Relaxed structures from a DFT study of the etch step (*O)2(*S)SiF + HF(g) + NH3(g) → (*O)(*S)SiF2 + *OH + NH3(g) (HF breaking the Si-O back bond, with NH3 as the proton's relay; S in place of one of the site's O neighbours) on α-cristobalite SiO2(101) with 4.9 single silanols per nm²

They can include metastable forms and reference structures, such as a clean host or a free molecule. Learned potentials proposed many of the starting structures, and made any amorphous part.

A slab (F2H16O62SSi32), relaxed in r2SCAN+rVV10 with the first 40 atoms held:
113
Lattice="12.8567 0 0 -2.0524 12.6918 0 0 0 25" pbc="T T F"
H 7.08 2.814 6
H 3.353 5.987 6
H -0.375 9.16 6
H 8.755 12.333 6
H 1.73 0.184 6.474
H 10.859 3.357 6.474
H 7.132 6.53 6.474
H 3.405 9.703 6.474
O 5.86 1.102 7.332
O 2.133 4.275 7.332
O 11.262 7.448 7.332
O 7.535 10.621 7.332
Si 6.589 2.542 7.355
Si 2.862 5.715 7.355
Si -0.866 8.888 7.355
Si 8.264 12.061 7.355
Si 2.254 0.295 7.843
O 9.267 0.518 7.774
Si 11.383 3.467 7.843
O 5.539 3.691 7.774
Si 7.656 6.64 7.843
O 1.812 6.864 7.774
Si 3.929 9.813 7.843
O 10.941 10.037 7.774
O 0 2.816 7.898
O 9.129 5.989 7.898
O 5.402 9.162 7.898
O 1.675 12.335 7.898
Si 5.232 0.017 8.345
O 2.383 1.84 8.29
Si 1.505 3.19 8.345
O 11.512 5.013 8.29
Si 10.634 6.363 8.345
O 7.785 8.186 8.29
Si 6.907 9.536 8.345
O 4.058 11.358 8.29
O 7.806 2.577 8.414
O 4.078 5.75 8.414
O 0.351 8.923 8.414
O 9.481 12.096 8.414
Si 10.779 11.238 8.847
Si 9.096 1.711 8.861
O 10.406 2.658 8.869
Si 5.378 4.894 8.851
O 6.679 5.849 8.861
Si 1.648 8.065 8.852
O 2.951 9.022 8.862
O -0.772 12.191 8.862
O 5.259 0.63 9.841
O 1.573 3.894 9.794
O 10.645 7.038 9.81
O 6.992 10.149 9.825
O 5.202 4.321 10.349
O 10.568 10.672 10.339
O 8.852 1.098 10.369
O 1.442 7.508 10.353
H 5.449 11.981 10.803
O 0.201 2.211 11.179
Si 0.918 3.657 11.242
Si 4.569 0.473 11.29
O 9.124 5.513 11.275
Si 9.984 6.882 11.273
O 5.425 8.611 11.327
Si 6.271 9.989 11.259
O 5.244 11.243 11.39
O 1.756 11.744 11.358
O 3.556 1.701 11.565
O -0.138 4.829 11.572
O 9.028 8.133 11.609
Si 9.5 1.458 11.828
O 10.979 0.827 11.923
Si 5.71 4.554 11.872
Si 1.939 7.697 11.883
Si 11.091 10.905 11.852
O 9.625 3.056 11.966
O -0.318 10.215 12.036
O 7.176 3.924 12.098
O 3.411 7.069 12.071
O 5.809 6.127 12.228
O -1.562 12.476 12.18
Si 12.514 1.159 12.281
Si 8.716 4.352 12.328
O 2.057 9.259 12.296
O 5.74 0.601 12.396
O 2.061 3.694 12.386
O 11.175 6.834 12.364
Si 4.943 7.479 12.384
O 7.398 10.016 12.411
Si 1.203 10.628 12.393
Si 3.374 2.818 12.739
Si -0.388 5.942 12.729
O 4.672 3.773 12.834
O 0.9 6.917 12.846
Si 8.763 9.224 12.79
O 10.017 10.246 12.856
Si 6.625 0.143 13.637
S 8.655 0.644 13.616
O -0.2 1.821 13.762
O 8.928 4.827 13.854
O 5.196 8.008 13.9
O 1.356 11.319 13.857
F 4.425 11.297 14.001
O -0.76 5.206 14.131
H 4.922 8.905 14.115
H 0.66 1.717 14.189
O 3.038 2.123 14.167
H 9.824 5.018 14.158
O 8.637 8.545 14.247
H -0.391 4.331 14.291
H 7.824 8.073 14.449
H 3.732 1.623 14.608
H 1.287 10.767 14.637
F 5.979 0.858 14.903

A slab (F2H16O62SSi32), relaxed in r2SCAN+rVV10 with the first 40 atoms held:
113
Lattice="12.8567 0 0 -2.0524 12.6918 0 0 0 25" pbc="T T F"
H 7.08 2.814 6
H 3.353 5.987 6
H -0.375 9.16 6
H 8.755 12.333 6
H 1.73 0.184 6.474
H 10.859 3.357 6.474
H 7.132 6.53 6.474
H 3.405 9.703 6.474
O 5.86 1.102 7.332
O 2.133 4.275 7.332
O 11.262 7.448 7.332
O 7.535 10.621 7.332
Si 6.589 2.542 7.355
Si 2.862 5.715 7.355
Si -0.866 8.888 7.355
Si 8.264 12.061 7.355
Si 2.254 0.295 7.843
O 9.267 0.518 7.774
Si 11.383 3.467 7.843
O 5.539 3.691 7.774
Si 7.656 6.64 7.843
O 1.812 6.864 7.774
Si 3.929 9.813 7.843
O 10.941 10.037 7.774
O 0 2.816 7.898
O 9.129 5.989 7.898
O 5.402 9.162 7.898
O 1.675 12.335 7.898
Si 5.232 0.017 8.345
O 2.383 1.84 8.29
Si 1.505 3.19 8.345
O 11.512 5.013 8.29
Si 10.634 6.363 8.345
O 7.785 8.186 8.29
Si 6.907 9.536 8.345
O 4.058 11.358 8.29
O 7.806 2.577 8.414
O 4.078 5.75 8.414
O 0.351 8.923 8.414
O 9.481 12.096 8.414
Si 5.379 4.893 8.85
Si 9.096 1.712 8.859
O 10.406 2.66 8.87
O 6.679 5.849 8.86
Si 1.65 8.063 8.853
O 2.95 9.024 8.861
Si 10.78 11.238 8.85
O -0.773 12.193 8.862
O 5.236 0.641 9.835
O 1.565 3.895 9.794
O 10.664 7.039 9.809
O 6.958 10.163 9.823
O 5.222 4.295 10.341
O 1.463 7.48 10.345
O 10.58 10.675 10.347
O 8.853 1.119 10.374
H 5.346 11.964 10.902
O 0.189 2.228 11.196
Si 0.906 3.674 11.242
O 9.108 5.518 11.242
Si 4.553 0.512 11.29
Si 9.979 6.88 11.256
O 5.471 8.569 11.335
Si 6.243 9.984 11.263
O 5.163 11.183 11.436
O 1.776 11.774 11.417
O 3.516 1.725 11.561
O -0.151 4.851 11.563
O 9.027 8.137 11.578
Si 9.504 1.476 11.828
O 10.975 0.835 11.932
Si 5.721 4.547 11.863
Si 1.957 7.702 11.875
Si -1.761 10.911 11.865
O 9.638 3.073 11.981
O 7.187 3.92 12.128
O 3.418 7.064 12.105
O -0.306 10.252 12.066
O 5.83 6.117 12.19
O 2.082 9.272 12.22
O -1.577 12.484 12.195
Si 12.509 1.17 12.295
Si 8.725 4.37 12.319
O 5.76 0.725 12.351
O 2.047 3.726 12.386
O 11.145 6.833 12.378
Si 4.955 7.462 12.404
O 7.404 10.059 12.386
Si 1.224 10.623 12.427
Si 3.359 2.848 12.734
Si -0.391 5.965 12.721
Si 8.741 9.229 12.745
O 4.671 3.783 12.825
O 0.888 6.945 12.831
O 10.016 10.225 12.853
S 8.665 0.604 13.59
Si 6.588 0.441 13.676
O -0.208 1.826 13.779
O 8.999 4.897 13.826
O 5.087 8.013 13.917
O 1.312 11.148 13.956
H 9.921 4.903 14.121
O -0.763 5.226 14.126
H 0.635 1.683 14.227
O 3.044 2.163 14.172
H 5.97 8.217 14.246
O 8.397 8.5 14.156
H -0.308 4.404 14.334
F 4.199 11.698 14.259
H 8.92 7.743 14.429
H 2.142 11 14.418
H 3.789 1.874 14.706
F 6.008 1.419 14.788

A slab (F2H16O62SSi32), relaxed in r2SCAN+rVV10 with the first 40 atoms held:
113
Lattice="12.8567 0 0 -2.0524 12.6918 0 0 0 25" pbc="T T F"
H 7.08 2.814 6
H 3.353 5.987 6
H -0.375 9.16 6
H 8.755 12.333 6
H 1.73 0.184 6.474
H 10.859 3.357 6.474
H 7.132 6.53 6.474
H 3.405 9.703 6.474
O 5.86 1.102 7.332
O 2.133 4.275 7.332
O 11.262 7.448 7.332
O 7.535 10.621 7.332
Si 6.589 2.542 7.355
Si 2.862 5.715 7.355
Si -0.866 8.888 7.355
Si 8.264 12.061 7.355
Si 2.254 0.295 7.843
O 9.267 0.518 7.774
Si 11.383 3.467 7.843
O 5.539 3.691 7.774
Si 7.656 6.64 7.843
O 1.812 6.864 7.774
Si 3.929 9.813 7.843
O 10.941 10.037 7.774
O 0 2.816 7.898
O 9.129 5.989 7.898
O 5.402 9.162 7.898
O 1.675 12.335 7.898
Si 5.232 0.017 8.345
O 2.383 1.84 8.29
Si 1.505 3.19 8.345
O 11.512 5.013 8.29
Si 10.634 6.363 8.345
O 7.785 8.186 8.29
Si 6.907 9.536 8.345
O 4.058 11.358 8.29
O 7.806 2.577 8.414
O 4.078 5.75 8.414
O 0.351 8.923 8.414
O 9.481 12.096 8.414
Si 10.78 11.239 8.847
Si 9.097 1.712 8.861
O 10.406 2.665 8.865
Si 5.38 4.892 8.851
O 6.68 5.848 8.861
Si 1.649 8.063 8.851
O 2.951 9.027 8.872
O -0.771 12.191 8.865
O 5.208 0.651 9.828
O 1.573 3.883 9.8
O 10.67 7.025 9.815
O 6.913 10.169 9.825
O 5.22 4.294 10.343
O 1.462 7.472 10.341
O 10.583 10.664 10.341
O 8.879 1.138 10.372
O 0.228 2.178 11.195
O 9.171 5.44 11.245
O 5.619 8.36 11.237
Si 4.589 0.479 11.3
Si 0.931 3.63 11.25
Si 10.009 6.824 11.268
Si 6.244 9.859 11.264
O 1.917 11.686 11.45
H 4.162 10.546 11.499
O 3.479 1.614 11.606
O -0.13 4.797 11.591
O 9.034 8.058 11.608
O 5.049 10.909 11.595
Si 9.534 1.416 11.828
O 11.011 0.777 11.903
Si 5.746 4.456 11.868
Si 1.991 7.654 11.862
Si -1.736 10.872 11.853
O 3.459 7.016 12.042
O -0.269 10.215 12.011
O 9.679 3.004 12.074
O 7.224 3.836 12.077
O 2.134 9.227 12.225
O -1.543 12.436 12.215
O 5.799 0.741 12.339
Si 12.535 1.122 12.29
Si 8.75 4.307 12.325
O 5.845 5.998 12.304
O 2.08 3.677 12.389
O 11.186 6.797 12.38
Si 5.003 7.371 12.371
O 7.425 10.011 12.357
Si 1.247 10.568 12.432
Si -0.357 5.924 12.736
Si 8.759 9.185 12.743
Si 3.367 2.769 12.753
O 4.712 3.653 12.812
O 0.934 6.898 12.829
O 10.048 10.166 12.837
S 8.708 0.431 13.535
Si 6.634 0.475 13.663
O -0.199 1.786 13.773
O 8.957 4.879 13.829
O 5.087 8.05 13.836
O 1.262 11.072 13.967
H 0.624 1.616 14.246
O 3.057 2.123 14.21
H 9.862 4.862 14.168
O -0.718 5.209 14.153
H 5.96 8.248 14.194
O 8.404 8.494 14.171
F 4.118 11.794 14.32
H -0.285 4.372 14.35
H 8.898 7.716 14.442
H 2.116 11.103 14.411
F 6.146 1.548 14.73
H 3.809 1.931 14.778

A slab (F2H16O62SSi32), relaxed in r2SCAN+rVV10 with the first 40 atoms held:
113
Lattice="12.8567 0 0 -2.0524 12.6918 0 0 0 25" pbc="T T F"
H 7.08 2.814 6
H 3.353 5.987 6
H -0.375 9.16 6
H 8.755 12.333 6
H 1.73 0.184 6.474
H 10.859 3.357 6.474
H 7.132 6.53 6.474
H 3.405 9.703 6.474
O 5.86 1.102 7.332
O 2.133 4.275 7.332
O 11.262 7.448 7.332
O 7.535 10.621 7.332
Si 6.589 2.542 7.355
Si 2.862 5.715 7.355
Si -0.866 8.888 7.355
Si 8.264 12.061 7.355
Si 2.254 0.295 7.843
O 9.267 0.518 7.774
Si 11.383 3.467 7.843
O 5.539 3.691 7.774
Si 7.656 6.64 7.843
O 1.812 6.864 7.774
Si 3.929 9.813 7.843
O 10.941 10.037 7.774
O 0 2.816 7.898
O 9.129 5.989 7.898
O 5.402 9.162 7.898
O 1.675 12.335 7.898
Si 5.232 0.017 8.345
O 2.383 1.84 8.29
Si 1.505 3.19 8.345
O 11.512 5.013 8.29
Si 10.634 6.363 8.345
O 7.785 8.186 8.29
Si 6.907 9.536 8.345
O 4.058 11.358 8.29
O 7.806 2.577 8.414
O 4.078 5.75 8.414
O 0.351 8.923 8.414
O 9.481 12.096 8.414
Si 10.779 11.238 8.848
Si 9.096 1.711 8.861
O 10.406 2.658 8.869
Si 5.378 4.895 8.852
O 6.679 5.849 8.861
Si 1.648 8.065 8.853
O 2.951 9.022 8.862
O -0.772 12.191 8.862
O 5.259 0.629 9.842
O 1.574 3.897 9.792
O 10.643 7.038 9.81
O 6.993 10.146 9.826
O 5.2 4.32 10.349
O 10.568 10.676 10.341
O 8.853 1.098 10.369
O 1.441 7.508 10.354
H 5.469 11.993 10.787
O 0.201 2.212 11.169
Si 0.915 3.659 11.237
Si 4.565 0.472 11.289
O 9.114 5.518 11.273
Si 9.978 6.883 11.272
O 5.408 8.624 11.33
Si 6.266 9.995 11.258
O 5.251 11.261 11.379
O 1.749 11.744 11.355
O 3.556 1.704 11.561
O -0.145 4.829 11.563
O 9.026 8.138 11.606
Si 9.495 1.462 11.83
O 10.976 0.838 11.93
Si 5.702 4.559 11.872
Si 1.932 7.698 11.886
Si 11.084 10.911 11.856
O 9.615 3.061 11.967
O -0.326 10.22 12.045
O 7.168 3.93 12.105
O 3.403 7.074 12.08
O 5.801 6.134 12.221
O -1.569 12.481 12.184
Si 12.513 1.169 12.28
Si 8.708 4.358 12.329
O 2.046 9.261 12.298
O 5.728 0.595 12.405
O 2.056 3.698 12.38
O 11.167 6.83 12.366
Si 4.936 7.485 12.386
O 7.39 10.015 12.413
Si 1.197 10.632 12.395
Si 3.367 2.82 12.734
Si -0.395 5.937 12.726
O 4.662 3.778 12.834
O 0.89 6.915 12.844
Si 8.758 9.226 12.789
O 10.007 10.252 12.856
Si 6.625 0.118 13.631
S 8.647 0.651 13.618
O -0.193 1.843 13.756
O 8.925 4.836 13.854
O 5.199 8.01 13.902
O 1.359 11.33 13.855
F 4.438 11.263 13.967
O -0.761 5.189 14.123
H 4.936 8.91 14.117
H 0.676 1.754 14.17
O 3.018 2.122 14.158
H 9.823 5.026 14.154
O 8.634 8.544 14.246
H -0.421 4.297 14.255
H 7.825 8.065 14.446
H 3.688 1.576 14.582
H 1.272 10.783 14.638
F 5.982 0.8 14.915

A slab (F2H16O62SSi32), relaxed in r2SCAN+rVV10 with the first 40 atoms held:
113
Lattice="12.8567 0 0 -2.0524 12.6918 0 0 0 25" pbc="T T F"
H 7.08 2.814 6
H 3.353 5.987 6
H -0.375 9.16 6
H 8.755 12.333 6
H 1.73 0.184 6.474
H 10.859 3.357 6.474
H 7.132 6.53 6.474
H 3.405 9.703 6.474
O 5.86 1.102 7.332
O 2.133 4.275 7.332
O 11.262 7.448 7.332
O 7.535 10.621 7.332
Si 6.589 2.542 7.355
Si 2.862 5.715 7.355
Si -0.866 8.888 7.355
Si 8.264 12.061 7.355
Si 2.254 0.294 7.843
O 9.266 0.518 7.774
Si 11.383 3.467 7.843
O 5.539 3.691 7.774
Si 7.656 6.64 7.843
O 1.812 6.864 7.774
Si 3.929 9.813 7.843
O 10.942 10.037 7.774
O 0 2.816 7.898
O 9.129 5.989 7.898
O 5.402 9.162 7.898
O 1.675 12.335 7.898
Si 5.232 0.017 8.345
O 2.383 1.84 8.29
Si 1.505 3.19 8.345
O 11.512 5.013 8.29
Si 10.634 6.363 8.345
O 7.785 8.186 8.29
Si 6.907 9.536 8.345
O 4.058 11.358 8.29
O 7.806 2.577 8.414
O 4.078 5.75 8.414
O 0.351 8.923 8.414
O 9.48 12.096 8.414
Si 10.779 11.239 8.847
Si 9.097 1.711 8.861
O 10.406 2.663 8.866
Si 5.381 4.892 8.85
O 6.68 5.849 8.861
Si 1.65 8.063 8.851
O 2.951 9.027 8.871
O -0.771 12.192 8.865
O 5.209 0.653 9.827
O 1.573 3.879 9.803
O 10.667 7.025 9.816
O 6.913 10.175 9.823
O 5.225 4.291 10.342
O 1.469 7.473 10.343
O 10.586 10.664 10.341
O 8.871 1.132 10.368
O 0.216 2.189 11.206
O 5.621 8.368 11.234
Si 4.598 0.491 11.301
Si 0.933 3.634 11.257
O 9.177 5.442 11.259
Si 10.012 6.828 11.272
Si 6.246 9.866 11.262
H 4.164 10.546 11.516
O 1.93 11.699 11.469
O 3.485 1.626 11.604
O -0.118 4.811 11.596
O 9.038 8.062 11.616
O 5.051 10.915 11.596
Si 9.534 1.409 11.82
Si -1.728 10.875 11.85
O 11.008 0.761 11.882
Si 5.753 4.46 11.865
Si 2.001 7.663 11.862
O 3.468 7.022 12.047
O -0.259 10.22 12.005
O 9.683 2.997 12.06
O 7.229 3.835 12.08
O 2.145 9.237 12.218
O -1.538 12.44 12.208
O 5.814 0.768 12.331
Si 12.526 1.118 12.287
Si 8.758 4.299 12.329
O 5.858 6.004 12.291
O 2.08 3.674 12.398
O 11.193 6.808 12.38
Si 5.014 7.375 12.369
O 7.431 10.018 12.352
Si 1.254 10.574 12.436
Si -0.348 5.94 12.738
Si 8.764 9.196 12.743
Si 3.375 2.775 12.756
O 4.713 3.67 12.812
O 0.943 6.913 12.832
O 10.058 10.171 12.837
S 8.713 0.429 13.534
Si 6.641 0.502 13.66
O -0.23 1.767 13.777
O 8.967 4.848 13.84
O 5.11 8.048 13.836
O 1.255 11.061 13.976
O 3.095 2.121 14.216
H 9.877 4.853 14.168
O -0.712 5.233 14.16
H 5.988 8.233 14.19
O 8.401 8.523 14.178
H 0.558 1.547 14.285
F 4.1 11.833 14.325
H -0.239 4.428 14.392
H 2.109 11.152 14.409
H 8.948 7.804 14.505
F 6.165 1.589 14.718
H 3.859 1.984 14.783

A slab (F2H16O62SSi32), relaxed in r2SCAN+rVV10 with the first 40 atoms held:
113
Lattice="12.8567 0 0 -2.0524 12.6918 0 0 0 25" pbc="T T F"
H 7.08 2.814 6
H 3.353 5.987 6
H -0.375 9.16 6
H 8.755 12.333 6
H 1.73 0.184 6.474
H 10.859 3.357 6.474
H 7.132 6.53 6.474
H 3.405 9.703 6.474
O 5.86 1.102 7.332
O 2.133 4.275 7.332
O 11.262 7.448 7.332
O 7.535 10.621 7.332
Si 6.589 2.542 7.355
Si 2.862 5.715 7.355
Si -0.866 8.888 7.355
Si 8.264 12.061 7.355
Si 2.254 0.295 7.843
O 9.267 0.518 7.774
Si 11.383 3.467 7.843
O 5.539 3.691 7.774
Si 7.656 6.64 7.843
O 1.812 6.864 7.774
Si 3.929 9.813 7.843
O 10.941 10.037 7.774
O 0 2.816 7.898
O 9.129 5.989 7.898
O 5.402 9.162 7.898
O 1.675 12.335 7.898
Si 5.232 0.017 8.345
O 2.383 1.84 8.29
Si 1.505 3.19 8.345
O 11.512 5.013 8.29
Si 10.634 6.363 8.345
O 7.785 8.186 8.29
Si 6.907 9.536 8.345
O 4.058 11.358 8.29
O 7.806 2.577 8.414
O 4.078 5.75 8.414
O 0.351 8.923 8.414
O 9.481 12.096 8.414
Si 9.092 1.709 8.859
O 10.405 2.658 8.868
Si 5.38 4.893 8.85
O 6.68 5.852 8.862
Si 1.65 8.066 8.854
O 2.955 9.021 8.864
Si 10.779 11.238 8.852
O -0.773 12.193 8.867
O 5.254 0.705 9.796
O 1.567 3.826 9.826
O 10.727 7.021 9.811
O 6.851 10.206 9.818
O 5.231 4.309 10.349
O 8.839 1.115 10.36
O 1.47 7.503 10.357
O 10.581 10.67 10.351
O 9.317 5.323 11.183
Si 4.678 0.459 11.274
O 0.295 2.12 11.334
Si 1.008 3.568 11.312
Si 10.115 6.724 11.266
Si 6.447 9.868 11.337
O 5.767 8.405 11.374
O 2.07 11.643 11.355
O 3.521 1.55 11.594
O 11.005 0.64 11.744
O -0.052 4.727 11.672
O 9.091 7.893 11.657
Si 9.556 1.344 11.793
Si -1.646 10.815 11.838
Si 5.788 4.449 11.864
Si 2.053 7.66 11.863
O -0.139 10.256 11.854
O 7.283 3.827 12.012
O 3.539 7.037 11.952
O 5.427 10.967 11.988
O 9.753 2.925 12.067
O 7.768 10.012 12.248
O 5.876 0.645 12.349
Si 12.475 1.031 12.306
Si 8.828 4.237 12.278
O 5.878 5.982 12.337
O 2.178 9.206 12.313
O -1.577 12.359 12.317
O 2.203 3.65 12.398
O 11.286 6.731 12.379
Si 5.052 7.372 12.409
Si 1.354 10.592 12.361
H 6.282 1.507 12.488
Si 3.453 2.682 12.764
O 4.812 3.566 12.801
Si -0.252 5.889 12.781
O 1.046 6.85 12.84
Si 8.956 9.06 12.765
O 10.305 9.948 12.858
Si 5.522 11.612 13.464
S 8.569 0.779 13.612
O 12.43 1.716 13.782
O 9.015 4.838 13.777
O 5.022 7.988 13.901
O 1.277 11.233 13.853
H 9.915 4.822 14.13
H 2.978 1.089 14.25
O 3.269 2.005 14.219
O -0.622 5.244 14.229
O 8.525 8.44 14.199
F 4.119 11.601 14.205
H 5.832 8.325 14.297
H 2.121 11.307 14.311
H 8.826 7.552 14.412
F 6.324 10.639 14.433
H 12.093 1.191 14.512
H -0.077 4.521 14.549
